Hexagonal LuCo3CuC from first principles

This crystal was derived from LaCo3CuC (P6/mmm; itself a constructed crystal) by replacing La by Lu.

How was it computed?
Structure relaxed by r2SCAN in the program VASP. Also run on that structure: MS-PBEl (VASP). Relaxed separately: PBEsol (VASP) and the machine-learned potential MACE-MPA-0.

Computing times, on virtual CPUs of a shared Intel Xeon server
Method | k-points | One run
r2SCAN (VASP) | 8×8×5 | not given
r2SCAN (GPAW) | 8×8×5 | 3.5 min on 8 CPUs
PBEsol (VASP) | 8×8×5 | not given
MS-PBEl (VASP) | 8×8×5 | not given
MACE-MPA-0 | n/a | under 1 s on 1 CPU
PBEsol+DMFT (w2dynamics) | 10×10×6 | not given
One run is the wall time to compute the 12-atom cell from scratch, at fixed geometry with those k-points, plus any analysis of its bands, orbitals and charges, which differs between methods. DMFT's k-points and times are for primitive cells, which can have fewer atoms, and one run covers its bands and all the iterations of its loop.

The properties listed below are for a state with no moment on Co. The formation energy's elemental references include diamond-cubic C. MS-PBEl is a meta-GGA “made simple”, meant for molecules on metals. The density of states is a broadened average over interpolated bands, and can be 20% or more from the value at the Fermi level itself.

Where are the atoms?
The crystal is hexagonal (P6/mmm). Its primitive cell in extended XYZ format, in Å:
12
Lattice="4.9449 0 0 -2.4725 4.2824 0 0 0 6.6153" pbc="T T T"
C 0 2.855 3.308
C 2.472 1.427 3.308
Co 2.472 0 2.015
Co 2.472 0 4.6
Co 1.236 2.141 2.015
Co 1.236 2.141 4.6
Co -1.236 2.141 2.015
Co -1.236 2.141 4.6
Cu 0 2.855 0
Cu 2.472 1.427 0
Lu 0 0 0
Lu 0 0 3.308

What is known of its stability?
At 0 K, MACE-MPA-0 finds a vibration that is very soft or unstable.

What does the calculation predict?
Method | Formation energy (eV/atom) | Volume per atom (Å³) | Bulk modulus (GPa) | Density of states within 0.4 eV of E_F (states/eV per atom)
r2SCAN | −0.136 | 11.67 | n/a | 0.84
PBEsol | −0.271 | 11.50 | n/a | 0.98
MACE-MPA-0 | −0.199 | 12.00 | 155 | n/a
MS-PBEl | n/a | n/a | n/a | 0.77

It has no band gap in r2SCAN, and the states at the Fermi level are mainly Co d. Dynamical mean-field theory (PBEsol+DMFT in w2dynamics; U = 7.3 eV and J = 0.88 eV on Co d; no 4f states) describes the paramagnet at 600 K. Such results depend on U and J. The paramagnet is a Fermi liquid. It has a mass enhancement of 1.4 and no large unscreened d moment.